Relaxed structures from a DFT study of interstitial O in a stack of amorphous HfO2 between TiN(001) electrodes

They can include metastable forms and reference structures, such as a clean host or a free molecule. Learned potentials proposed many of the starting structures, and made any amorphous part.

A periodic cell (Hf53N65O107Ti65), relaxed in r2SCAN:
290
Lattice="10.79 0 0 0 10.79 0 -0.3902 -0.1193 27.2244" pbc="T T T"
Ti 2.384 0.71 0.031
N 4.458 1.166 0.046
Ti 1.595 4.939 0.046
Ti 5.682 5.726 0.018
N 7.753 6.158 0.048
N 1.129 6.944 0.026
Ti 3.22 7.353 0.037
N 0.302 0.317 0.056
Ti 6.519 1.681 0.058
N 8.607 1.995 0.059
Ti 10.671 2.316 0.079
Ti 8.146 4.072 0.051
Ti 9.826 6.557 0.081
Ti 7.301 8.148 0.055
Ti 0.736 9.041 0.095
Ti 4.848 9.886 0.07
Ti 9.051 10.778 0.104
N 2.38 0.743 2.117
Ti 4.456 1.157 2.128
N 6.526 1.586 2.127
Ti 8.605 1.994 2.146
N 10.682 2.401 2.114
Ti 1.98 2.803 2.084
N 4.038 3.239 2.062
Ti 6.106 3.645 2.069
N 8.181 4.072 2.122
Ti 10.266 4.489 2.081
N 1.552 4.886 2.095
Ti 3.608 5.316 2.095
N 5.692 5.727 2.084
Ti 7.767 6.15 2.139
N 9.843 6.556 2.14
Ti 1.13 6.958 2.135
N 3.211 7.382 2.104
Ti 5.296 7.804 2.121
N 7.353 8.223 2.119
Ti 9.421 8.622 2.079
N 0.72 9.043 2.149
Ti 2.8 9.46 2.05
N 4.864 9.877 2.131
Ti 6.928 10.316 2.065
N 9.019 10.714 2.143
Ti 0.304 0.335 2.156
Ti 2.382 0.73 4.248
N 4.453 1.162 4.224
Ti 6.536 1.569 4.24
N 8.605 1.993 4.24
Ti 10.672 2.409 4.202
N 1.961 2.823 4.198
Ti 4.036 3.244 4.195
N 6.109 3.655 4.194
Ti 8.186 4.068 4.228
N 10.264 4.484 4.218
Ti 1.552 4.899 4.189
N 3.62 5.314 4.191
Ti 5.692 5.731 4.207
N 7.775 6.147 4.237
N 1.135 6.974 4.223
Ti 3.205 7.405 4.221
N 5.289 7.806 4.215
Ti 7.371 8.238 4.247
N 9.437 8.637 4.247
Ti 0.719 9.055 4.239
N 2.8 9.466 4.232
Ti 4.873 9.875 4.234
N 6.946 10.296 4.232
N 0.306 0.335 4.259
Ti 9.851 6.565 4.251
Ti 9.019 10.703 4.268
Ti 4.446 1.183 6.326
N 6.532 1.576 6.344
Ti 8.606 2 6.337
Ti 1.926 2.82 6.305
N 4.03 3.239 6.277
Ti 6.124 3.654 6.298
N 8.192 4.065 6.335
Ti 10.275 4.489 6.335
Ti 3.63 5.296 6.282
N 5.699 5.73 6.31
Ti 1.115 6.978 6.305
N 3.215 7.394 6.313
Ti 5.315 7.815 6.308
N 7.38 8.223 6.348
N 4.88 9.889 6.348
Ti 0.315 0.354 6.366
N 2.378 0.765 6.352
N 10.669 2.414 6.364
N 1.548 4.905 6.351
Ti 7.779 6.141 6.351
N 9.856 6.559 6.361
Ti 9.458 8.633 6.398
N 0.727 9.06 6.356
Ti 2.803 9.484 6.411
Ti 6.949 10.288 6.387
N 9.026 10.711 6.388
Ti 4.028 3.292 8.324
Ti 3.232 7.332 8.287
Ti 2.379 0.802 8.421
Ti 6.516 1.577 8.408
N 1.915 2.84 8.36
N 6.096 3.647 8.357
Ti 8.171 3.991 8.397
N 10.286 4.49 8.437
N 3.62 5.34 8.427
Ti 5.629 5.718 8.378
Ti 9.95 6.516 8.446
N 1.158 6.989 8.41
N 5.296 7.801 8.409
Ti 7.361 8.248 8.406
Ti 0.74 9.029 8.413
Ti 4.931 9.866 8.414
Ti 9.021 -0.037 8.477
N 0.334 0.371 8.548
N 4.448 1.205 8.52
N 8.576 1.992 8.483
Ti -0.115 2.489 8.526
Ti 1.562 4.934 8.519
N 7.76 6.122 8.487
N 2.843 9.428 8.546
N 9.494 8.636 8.57
N 6.961 10.276 8.572
O 3.74 3.319 10.195
O 10.392 2.335 10.48
O 8.156 4.055 10.456
O 5.624 5.635 10.473
O 9.771 6.515 10.543
O 7.592 8.177 10.477
O 0.811 9.269 10.503
O 4.851 10.087 10.547
O 2.509 0.635 10.56
O 6.505 1.433 10.566
O 1.798 5.315 10.56
Hf 7.617 5.99 10.615
O 9.016 10.709 10.62
Hf 2.94 9.268 10.689
Hf 4.455 1.626 10.972
Hf 9.712 8.569 11.068
Hf 0.435 0.66 11.175
Hf 3.798 5.086 11.226
Hf 6.833 9.976 11.23
Hf 8.32 2.236 11.332
O 3.525 7.439 11.313
Hf 0.566 5.664 12.13
O 4.53 3.331 12.316
O 8.453 9.125 12.612
O 1.532 1.437 12.735
O 7.656 6.225 12.655
O 10.506 7.53 12.657
O 5.89 8.707 12.656
O -0.006 10.087 12.727
O 7.3 0.469 12.8
O 4.587 0.796 12.826
O 9.746 1.703 12.796
O 7.288 3.204 12.834
O 2.628 9.374 12.848
O 1.751 4.172 12.928
O 9.976 4.454 12.975
O 4.31 5.771 13.167
Hf 4.169 7.808 13.392
O 1.707 6.671 13.613
Hf 8.107 4.617 13.828
Hf 9.146 0.044 13.902
Hf 2.889 0.528 13.906
Hf 0.559 2.932 13.893
Hf 7.459 7.862 13.851
Hf 0.913 8.617 13.921
Hf 4.825 4.003 14.127
Hf 6.067 0.542 14.496
O 5.756 7.34 14.783
O 4.467 10.018 14.756
O 2.222 2.119 15.025
O 7.531 9.591 14.985
O 7.867 1.304 15.104
O 4.911 2.142 15.106
O 6.391 4.74 15.082
O 10.15 9.347 15.116
O 3.066 7.823 15.226
O 10.488 1.238 15.305
O 8.336 6.52 15.332
O 1.868 10.119 15.256
O 9.007 3.818 15.412
O 0.644 4.535 15.446
Hf 2.088 5.952 15.536
O 3.54 4.485 15.624
O 0.402 6.975 16.252
Hf 9.836 5.35 16.547
Hf 6.343 6.323 16.479
Hf 3.815 9.353 16.539
Hf 8.973 2.165 16.574
Hf 3.403 2.563 16.616
Hf 0.357 10.426 16.613
O 6.037 10.659 16.714
Hf 7.75 9.636 17.036
O 3.45 0.63 17.222
O 4.91 7.761 17.167
O 9.234 0.226 17.299
O 7.323 2.361 17.623
O 10.184 3.507 17.672
O 7.779 5.238 17.671
O 2.37 6.306 17.665
O 1.98 9.231 17.739
O 5.166 5.31 17.885
O 7.304 7.784 17.873
O 0.999 1.004 18.012
O 4.898 2.658 18.008
O 2.304 3.54 18.025
O 10.186 8.998 18.025
Hf 0.849 7.533 18.337
O 10.126 6.166 18.461
Hf 5.792 0.869 18.597
O 4.455 9.757 18.604
Hf 6.466 3.845 18.672
Hf 3.362 5.115 18.944
O 7.428 10.439 18.89
Hf 2.616 0.018 19.074
Hf 0.639 2.763 19.105
Hf 5.354 7.986 19.155
Hf 8.368 6.474 19.447
Hf 9.508 10.285 19.566
O 9.674 1.526 19.663
O 6.773 2.12 20.027
O 3.849 6.936 20.036
O 4.4 0.98 20.187
O 7.768 4.481 20.167
O 6.455 6.562 20.171
O 8.602 8.477 20.205
O 0.649 10.121 20.162
O 4.762 4.178 20.258
O 1.2 7.014 20.327
O 1.935 1.603 20.399
O 2.138 4.33 20.453
O 10.387 3.69 20.601
O 5.908 9.225 20.694
Hf 8.517 2.713 20.82
O 2.999 9.609 20.793
O 9.401 6.247 21.221
Hf 3.41 2.842 21.491
Hf 0.457 5.301 21.484
Hf 5.672 5.39 21.72
Hf 2.712 7.618 21.764
Hf 4.675 10.411 21.81
O 9.014 10.64 21.791
Hf 1.472 -0.009 21.868
Hf 7.623 9.072 21.871
O 3.267 0.955 22.557
O 4.907 3.536 22.739
O 4.112 6.19 22.711
O 6.607 7.253 22.712
O 8.369 2.373 22.759
O 1.662 6.222 22.838
O 4.179 8.684 22.838
O 1.627 9.101 22.931
O 2.176 3.537 22.962
O 7.06 4.781 22.987
O 6.393 10.391 22.962
O 0.494 1.236 23.051
O 10.056 4.786 23.118
Hf 8.532 6.181 23.056
O 8.97 8.195 23.103
Hf 9.389 1.008 23.585
Hf 2.93 5.231 24.31
Hf 5.145 7.567 24.319
Hf 5.913 3.606 24.61
Hf 1.684 2.389 24.666
Hf 2.307 9.273 24.938
O 5.103 5.564 25.003
O 3.043 7.254 25.014
O 8.539 10.525 24.955
O 6.095 1.628 25.07
O 10.318 2.311 25.068
O 3.576 3.312 25.108
Hf 9.825 4.326 25.099
O 9.23 6.395 25.051
O 6.921 8.303 25.136
Hf 9.188 8.478 25.111
O 4.521 9.557 25.149
Hf 6.371 10.459 25.069
O 2.101 0.505 25.152
O 7.838 3.91 25.233
O 1.166 4.568 25.16
O 0.318 8.94 25.225
N 1.582 2.644 27.067
N 5.707 3.573 27.051
N 2.41 9.305 27.123
Ti 3.654 3.095 27.19
N 9.882 4.347 27.207
N 3.219 5.194 27.18
N 4.9 7.667 27.191
N 9.019 8.532 27.217
N 6.546 10.222 27.183

A periodic cell (Hf53N65O107Ti65), relaxed in r2SCAN:
290
Lattice="10.79 0 0 0 10.79 0 -0.3902 -0.1193 27.2244" pbc="T T T"
N 0.335 0.307 0.043
Ti 2.413 0.708 0.024
N 4.491 1.154 0.035
Ti 6.551 1.671 0.046
N 8.639 1.985 0.048
Ti 8.175 4.062 0.043
Ti 1.63 4.919 0.035
Ti 5.711 5.711 0.005
N 7.785 6.144 0.037
N 1.162 6.933 0.015
Ti 3.254 7.334 0.027
Ti 7.33 8.131 0.043
Ti 10.706 2.307 0.069
Ti 9.863 6.547 0.067
Ti 0.769 9.032 0.084
Ti 4.878 9.878 0.054
Ti 9.086 10.768 0.091
Ti 2.83 9.444 2.042
Ti 0.337 0.328 2.142
N 2.412 0.733 2.107
Ti 4.486 1.15 2.111
N 6.556 1.575 2.114
Ti 8.636 1.985 2.131
N 10.715 2.39 2.107
Ti 2.015 2.798 2.08
N 4.069 3.228 2.068
Ti 6.133 3.634 2.069
N 8.213 4.059 2.111
Ti 10.304 4.475 2.072
N 1.585 4.874 2.093
Ti 3.636 5.302 2.073
N 5.721 5.713 2.073
Ti 7.797 6.136 2.125
N 9.876 6.542 2.126
Ti 1.166 6.941 2.124
N 3.241 7.367 2.096
Ti 5.323 7.787 2.107
N 7.383 8.209 2.097
Ti 9.456 8.608 2.066
N 0.751 9.03 2.135
N 4.895 9.865 2.106
Ti 6.959 10.305 2.056
N 9.052 10.703 2.126
N 0.337 0.323 4.242
Ti 2.412 0.727 4.242
N 4.481 1.155 4.216
Ti 6.561 1.562 4.228
N 8.635 1.98 4.228
Ti 10.706 2.398 4.2
N 1.994 2.813 4.2
Ti 4.065 3.236 4.199
N 6.139 3.642 4.194
Ti 8.219 4.054 4.21
N 10.296 4.47 4.208
Ti 1.588 4.883 4.194
N 3.651 5.299 4.202
Ti 5.717 5.714 4.199
N 7.808 6.131 4.216
Ti 9.884 6.548 4.236
N 1.165 6.96 4.215
Ti 3.235 7.383 4.213
N 5.317 7.791 4.187
Ti 7.404 8.218 4.212
N 9.469 8.623 4.224
Ti 0.752 9.042 4.224
N 2.826 9.453 4.212
Ti 4.897 9.863 4.211
N 6.977 10.283 4.199
Ti 9.052 10.694 4.239
Ti 0.333 0.336 6.342
N 2.401 0.753 6.338
Ti 4.471 1.178 6.334
N 6.557 1.561 6.33
Ti 8.628 1.986 6.331
Ti 1.972 2.811 6.316
N 4.061 3.227 6.315
Ti 6.141 3.633 6.302
N 8.221 4.048 6.318
Ti 10.312 4.475 6.321
Ti 3.657 5.287 6.348
N 5.732 5.715 6.287
Ti 7.815 6.122 6.322
N 9.89 6.544 6.343
Ti 1.151 6.968 6.302
N 3.243 7.381 6.308
Ti 5.338 7.793 6.264
N 7.411 8.206 6.314
N 0.756 9.048 6.347
N 4.902 9.874 6.292
Ti 6.989 10.275 6.321
N -0.089 2.401 6.357
N 1.578 4.892 6.353
Ti 9.496 8.619 6.364
Ti 2.815 9.472 6.364
N 9.054 10.697 6.364
N 6.139 3.631 8.347
Ti 5.727 5.744 8.343
Ti 3.244 7.384 8.301
N 5.335 7.792 8.338
Ti 4.955 9.802 8.333
Ti 2.362 0.794 8.405
Ti 6.545 1.532 8.387
N 1.965 2.837 8.411
Ti 4.067 3.276 8.396
Ti 8.214 3.983 8.38
N 10.302 4.472 8.415
Ti 9.971 6.523 8.423
N 1.181 6.985 8.405
Ti 7.408 8.245 8.371
Ti 0.759 9.028 8.415
N 6.991 10.255 8.445
N 0.326 0.346 8.492
N 4.463 1.196 8.527
N 8.587 1.963 8.508
Ti -0.095 2.454 8.51
Ti 1.536 4.888 8.495
N 3.654 5.342 8.515
N 7.819 6.115 8.456
N 9.514 8.623 8.529
N 2.846 9.425 8.548
Ti 9.042 10.708 8.451
O 4.948 9.878 10.277
O 2.379 0.679 10.448
O 8.204 4.05 10.418
O 5.747 5.753 10.383
O 7.633 8.165 10.449
O 10.418 2.297 10.474
O 4.078 3.337 10.461
O 9.823 6.513 10.55
O 0.804 9.268 10.511
O 6.524 1.255 10.582
O 1.687 5.171 10.568
Hf 7.712 5.99 10.613
Hf 3.778 5.333 10.718
O 9.022 10.648 10.651
Hf 4.429 1.4 10.864
Hf 2.969 9.382 10.855
O 3.426 7.416 11.063
Hf 0.333 0.587 11.209
Hf 8.347 2.192 11.192
Hf 9.748 8.517 11.159
Hf 6.715 9.844 11.315
Hf 0.59 5.553 12.209
O 4.001 10.656 12.173
O 5.684 8.44 12.529
O 8.325 8.978 12.643
O 7.297 3.028 12.697
O 7.653 6.129 12.667
O 10.514 7.387 12.747
O 1.357 1.324 12.801
O 9.62 1.526 12.751
O 4.218 2.11 12.82
O 4.227 5.488 12.778
O -0.14 9.905 12.761
O 2.429 9.044 12.909
O 6.958 0.233 12.998
O 10.038 4.302 13.005
O 1.934 4.069 13.124
Hf 3.907 7.483 13.296
O 1.846 6.556 13.592
Hf 2.94 0.497 13.747
Hf 7.778 4.472 13.834
Hf 7.16 7.772 13.825
Hf 8.959 10.652 13.78
Hf 3.982 3.767 13.885
Hf 0.511 2.857 13.96
Hf 0.808 8.48 14.115
O 5.42 7.212 14.699
O 4.463 10.263 14.831
Hf 6.145 0.691 14.874
O 2.512 2.269 14.859
O 6.049 4.682 14.87
O 8.09 1.201 15.138
O 7.405 9.381 15.051
O 2.888 7.851 15.245
O 1.787 10.174 15.159
O 5.049 2.303 15.282
O 9.972 9.597 15.29
O 8.814 3.895 15.438
O 8.043 6.488 15.358
O -0.042 1.588 15.52
O 0.511 4.576 15.482
Hf 1.95 5.961 15.642
O 3.423 4.587 15.686
O 0.203 7.12 15.854
Hf 6.096 6.132 16.337
Hf 9.685 5.489 16.444
Hf 3.684 9.355 16.461
Hf 0.436 10.663 16.614
Hf 9.029 2.285 16.655
Hf 3.512 2.573 16.668
O 6.3 -0.026 16.803
Hf 8.052 9.586 16.979
O 3.204 0.638 17.098
O 4.768 7.702 17.137
O 9.337 0.415 17.396
O 7.367 2.402 17.709
O 10.166 3.631 17.733
O 7.61 5.264 17.687
O 2.047 6.347 17.725
O 1.938 9.27 17.733
O 4.995 5.138 17.819
O 7.242 7.88 17.901
O 10.093 9.09 17.987
O 4.928 2.458 18.095
O 2.345 3.548 18.053
O 0.969 1.063 18.183
O 10.008 6.379 18.31
Hf 0.746 7.729 18.535
O 4.477 9.866 18.47
Hf 5.976 0.795 18.73
Hf 6.376 3.824 18.703
O 7.609 10.412 18.912
Hf 3.259 5.213 18.951
Hf 2.653 0.085 19.075
Hf 5.366 8.084 19.052
Hf 0.653 2.868 19.151
Hf 8.271 6.52 19.41
Hf 9.546 10.395 19.596
O 9.723 1.605 19.831
O 3.775 7.029 19.942
O 6.818 2.109 20.123
O 6.348 6.633 20.116
O 0.717 10.019 20.129
O 4.425 0.989 20.226
O 4.674 4.204 20.243
O 7.594 4.543 20.239
O 8.671 8.468 20.204
O 1.947 1.626 20.446
O 2.049 4.372 20.43
O 1.12 7.098 20.412
O 10.325 3.829 20.573
O 5.949 9.348 20.605
O 3.058 9.627 20.775
Hf 8.52 2.819 20.896
O 9.328 6.242 21.209
Hf 3.433 2.833 21.481
Hf 0.428 5.376 21.503
Hf 5.735 5.357 21.676
Hf 2.78 7.628 21.761
Hf 7.662 9.064 21.828
Hf 4.711 10.433 21.825
O 9.079 10.612 21.812
Hf 1.505 -0.025 21.852
O 3.288 0.946 22.58
O 4.973 3.49 22.701
O 4.161 6.163 22.665
O 6.647 7.239 22.656
O 8.41 2.366 22.803
O 1.711 6.228 22.834
O 4.258 8.658 22.794
O 1.699 9.102 22.928
O 2.227 3.537 22.954
O 7.084 4.769 23.004
O 6.445 10.376 22.954
O 0.542 1.218 23.053
O 10.07 4.807 23.118
Hf 8.532 6.197 23.07
O 8.987 8.203 23.105
Hf 9.437 0.981 23.588
Hf 2.961 5.227 24.291
Hf 5.181 7.55 24.297
Hf 1.73 2.379 24.65
Hf 5.942 3.59 24.587
Hf 2.339 9.269 24.947
O 5.134 5.551 24.982
O 3.089 7.251 24.989
O 8.575 10.518 24.965
O 6.127 1.613 25.063
O 10.362 2.301 25.06
O 3.621 3.302 25.092
Hf 9.853 4.312 25.093
O 1.202 4.554 25.145
O 9.266 6.39 25.057
O 6.952 8.28 25.117
Hf 9.223 8.472 25.107
O 4.555 9.545 25.121
Hf 6.407 10.446 25.053
O 2.135 0.498 25.157
O 7.868 3.899 25.232
O 0.351 8.933 25.21
N 5.74 3.56 27.049
N 1.617 2.637 27.062
N 2.444 9.296 27.121
Ti 3.688 3.092 27.186
N 9.914 4.336 27.197
N 3.253 5.181 27.163
N 4.931 7.655 27.178
N 9.051 8.52 27.209
N 6.577 10.21 27.167

A periodic cell (Hf53N65O107Ti65), relaxed in r2SCAN:
290
Lattice="10.79 0 0 0 10.79 0 -0.3902 -0.1193 27.2244" pbc="T T T"
N 0.334 0.306 0.043
Ti 2.412 0.707 0.024
N 4.49 1.153 0.036
Ti 6.549 1.67 0.046
N 8.638 1.984 0.048
Ti 8.173 4.061 0.043
Ti 1.629 4.918 0.035
Ti 5.71 5.71 0.005
N 7.784 6.143 0.037
N 1.16 6.931 0.015
Ti 3.253 7.333 0.028
Ti 7.329 8.13 0.043
Ti 10.705 2.306 0.069
Ti 9.862 6.546 0.067
Ti 0.767 9.031 0.084
Ti 4.877 9.877 0.054
Ti 9.085 10.767 0.091
Ti 2.828 9.443 2.042
Ti 0.335 0.326 2.142
N 2.411 0.731 2.107
Ti 4.485 1.148 2.111
N 6.555 1.574 2.115
Ti 8.634 1.984 2.131
N 10.714 2.389 2.107
Ti 2.013 2.797 2.08
N 4.067 3.227 2.068
Ti 6.131 3.633 2.07
N 8.211 4.058 2.111
Ti 10.302 4.474 2.072
N 1.583 4.872 2.093
Ti 3.635 5.301 2.073
N 5.72 5.712 2.073
Ti 7.796 6.134 2.125
N 9.874 6.541 2.126
Ti 1.165 6.94 2.124
N 3.24 7.366 2.096
Ti 5.321 7.786 2.107
N 7.382 8.208 2.097
Ti 9.455 8.607 2.066
N 0.75 9.029 2.135
N 4.893 9.864 2.106
Ti 6.957 10.304 2.056
N 9.05 10.702 2.126
N 0.336 0.321 4.243
Ti 2.41 0.726 4.242
N 4.48 1.153 4.216
Ti 6.559 1.56 4.228
N 8.633 1.979 4.228
Ti 10.705 2.397 4.199
N 1.993 2.812 4.2
Ti 4.064 3.235 4.199
N 6.138 3.641 4.194
Ti 8.217 4.053 4.21
N 10.295 4.469 4.208
Ti 1.587 4.882 4.194
N 3.649 5.298 4.202
Ti 5.716 5.713 4.199
N 7.806 6.13 4.216
Ti 9.883 6.547 4.236
N 1.164 6.959 4.215
Ti 3.233 7.382 4.213
N 5.316 7.79 4.187
Ti 7.402 8.217 4.212
N 9.467 8.621 4.224
Ti 0.751 9.041 4.224
N 2.825 9.452 4.212
Ti 4.896 9.861 4.211
N 6.975 10.282 4.199
Ti 9.051 10.692 4.239
Ti 0.331 0.335 6.342
N 2.4 0.752 6.338
Ti 4.469 1.177 6.334
N 6.556 1.56 6.33
Ti 8.626 1.985 6.331
Ti 1.971 2.81 6.315
N 4.059 3.226 6.315
Ti 6.139 3.632 6.302
N 8.22 4.047 6.318
Ti 10.31 4.474 6.321
Ti 3.656 5.287 6.348
N 5.73 5.714 6.287
Ti 7.814 6.12 6.322
N 9.888 6.543 6.343
Ti 1.15 6.967 6.302
N 3.242 7.38 6.309
Ti 5.336 7.792 6.264
N 7.41 8.205 6.314
N 0.755 9.046 6.347
N 4.901 9.872 6.293
Ti 6.987 10.274 6.322
N -0.091 2.4 6.357
N 1.577 4.891 6.353
Ti 9.494 8.618 6.364
Ti 2.814 9.471 6.364
N 9.053 10.695 6.364
N 6.138 3.63 8.347
Ti 5.726 5.742 8.343
Ti 3.243 7.383 8.302
N 5.334 7.791 8.339
Ti 4.954 9.801 8.334
Ti 2.36 0.792 8.405
Ti 6.544 1.53 8.387
N 1.964 2.835 8.411
Ti 4.066 3.275 8.396
Ti 8.213 3.982 8.38
N 10.301 4.471 8.415
Ti 9.97 6.521 8.424
N 1.18 6.984 8.405
Ti 7.407 8.244 8.371
Ti 0.758 9.027 8.415
N 6.989 10.254 8.447
N 0.324 0.345 8.492
N 4.462 1.195 8.527
N 8.586 1.962 8.508
Ti -0.097 2.453 8.51
Ti 1.534 4.887 8.495
N 3.653 5.34 8.514
N 7.817 6.114 8.456
N 9.512 8.621 8.53
N 2.845 9.424 8.548
Ti 9.04 10.707 8.451
O 4.946 9.878 10.278
O 2.377 0.679 10.448
O 8.203 4.048 10.418
O 5.746 5.751 10.383
O 7.632 8.163 10.449
O 10.417 2.297 10.474
O 4.075 3.336 10.461
O 9.822 6.511 10.549
O 0.803 9.268 10.511
O 6.522 1.254 10.582
O 1.685 5.169 10.567
Hf 7.71 5.988 10.613
Hf 3.777 5.332 10.717
O 9.02 10.648 10.652
Hf 4.428 1.399 10.865
Hf 2.967 9.381 10.855
O 3.423 7.414 11.06
Hf 0.331 0.586 11.209
Hf 8.345 2.191 11.191
Hf 9.746 8.515 11.159
Hf 6.714 9.844 11.312
Hf 0.588 5.551 12.208
O 3.997 10.656 12.174
O 5.681 8.439 12.528
O 8.323 8.977 12.643
O 7.294 3.028 12.696
O 7.651 6.129 12.667
O 10.513 7.386 12.745
O 1.354 1.322 12.802
O 9.618 1.525 12.751
O 4.217 2.11 12.819
O 4.225 5.487 12.776
O -0.143 9.904 12.761
O 2.427 9.041 12.909
O 6.956 0.232 12.997
O 10.036 4.301 13.005
O 1.931 4.068 13.123
Hf 3.904 7.481 13.295
O 1.845 6.554 13.592
Hf 2.938 0.496 13.748
Hf 7.775 4.471 13.833
Hf 7.157 7.772 13.824
Hf 8.956 10.651 13.779
Hf 3.983 3.766 13.885
Hf 0.509 2.858 13.959
Hf 0.805 8.478 14.115
O 5.417 7.211 14.698
O 4.46 10.263 14.832
Hf 6.144 0.69 14.874
O 2.511 2.269 14.858
O 6.045 4.681 14.867
O 7.401 9.38 15.05
O 8.089 1.201 15.137
O 2.884 7.85 15.246
O 1.784 10.172 15.158
O 5.047 2.302 15.282
O 9.968 9.598 15.291
O 8.81 3.895 15.438
O 8.038 6.488 15.358
O -0.043 1.589 15.522
O 0.509 4.574 15.484
Hf 1.946 5.96 15.642
O 3.42 4.587 15.684
O 0.197 7.118 15.845
Hf 6.093 6.131 16.335
Hf 9.682 5.49 16.443
Hf 3.68 9.354 16.46
Hf 0.434 10.663 16.614
Hf 9.028 2.285 16.654
Hf 3.51 2.572 16.668
O 6.301 -0.025 16.803
Hf 8.051 9.586 16.978
O 3.197 0.639 17.097
O 4.766 7.7 17.137
O 9.335 0.415 17.396
O 7.367 2.402 17.71
O 10.163 3.631 17.734
O 7.606 5.264 17.687
O 2.041 6.348 17.726
O 1.937 9.269 17.735
O 4.992 5.136 17.817
O 7.24 7.881 17.901
O 10.094 9.091 17.986
O 4.926 2.455 18.094
O 2.342 3.546 18.053
O 0.964 1.059 18.188
O 10.007 6.383 18.308
Hf 0.745 7.732 18.542
O 4.476 9.867 18.468
Hf 5.976 0.794 18.731
Hf 6.373 3.824 18.702
Hf 3.256 5.213 18.95
O 7.609 10.411 18.913
Hf 2.652 0.084 19.075
Hf 5.364 8.084 19.051
Hf 0.65 2.867 19.152
Hf 8.27 6.52 19.409
Hf 9.545 10.397 19.594
O 9.719 1.606 19.831
O 3.773 7.028 19.94
O 6.816 2.109 20.124
O 6.347 6.633 20.115
O 0.715 10.014 20.13
O 4.423 0.988 20.225
O 4.672 4.204 20.242
O 7.592 4.544 20.238
O 8.672 8.467 20.203
O 1.945 1.624 20.446
O 2.047 4.371 20.43
O 1.119 7.097 20.416
O 10.323 3.827 20.574
O 5.948 9.348 20.604
O 3.058 9.626 20.774
Hf 8.517 2.82 20.897
O 9.327 6.241 21.208
Hf 3.431 2.832 21.481
Hf 0.427 5.374 21.504
Hf 5.734 5.357 21.675
Hf 2.779 7.626 21.762
Hf 7.662 9.063 21.826
Hf 4.71 10.432 21.825
O 9.078 10.611 21.811
Hf 1.504 -0.027 21.852
O 3.287 0.945 22.58
O 4.973 3.488 22.7
O 4.16 6.161 22.665
O 6.646 7.237 22.655
O 8.409 2.365 22.804
O 1.71 6.226 22.836
O 4.258 8.657 22.793
O 1.7 9.101 22.928
O 2.226 3.536 22.953
O 7.084 4.767 23.002
O 6.444 10.374 22.954
O 0.541 1.216 23.053
O 10.068 4.805 23.118
Hf 8.531 6.196 23.07
O 8.986 8.202 23.104
Hf 9.436 0.979 23.588
Hf 2.959 5.226 24.293
Hf 5.18 7.549 24.296
Hf 1.728 2.377 24.649
Hf 5.941 3.589 24.586
Hf 2.338 9.268 24.949
O 5.133 5.55 24.981
O 3.088 7.25 24.988
O 8.574 10.516 24.964
O 6.125 1.612 25.063
O 10.361 2.3 25.06
O 3.62 3.301 25.091
Hf 9.852 4.31 25.093
O 1.2 4.553 25.145
O 9.265 6.389 25.056
O 6.951 8.278 25.116
Hf 9.221 8.47 25.107
O 4.553 9.544 25.12
Hf 6.406 10.445 25.053
O 2.134 0.497 25.158
O 7.866 3.898 25.232
O 0.35 8.932 25.21
N 5.738 3.558 27.049
N 1.616 2.636 27.062
N 2.442 9.295 27.121
Ti 3.687 3.091 27.186
N 9.912 4.335 27.198
N 3.251 5.18 27.163
N 4.93 7.654 27.178
N 9.049 8.519 27.209
N 6.576 10.209 27.167
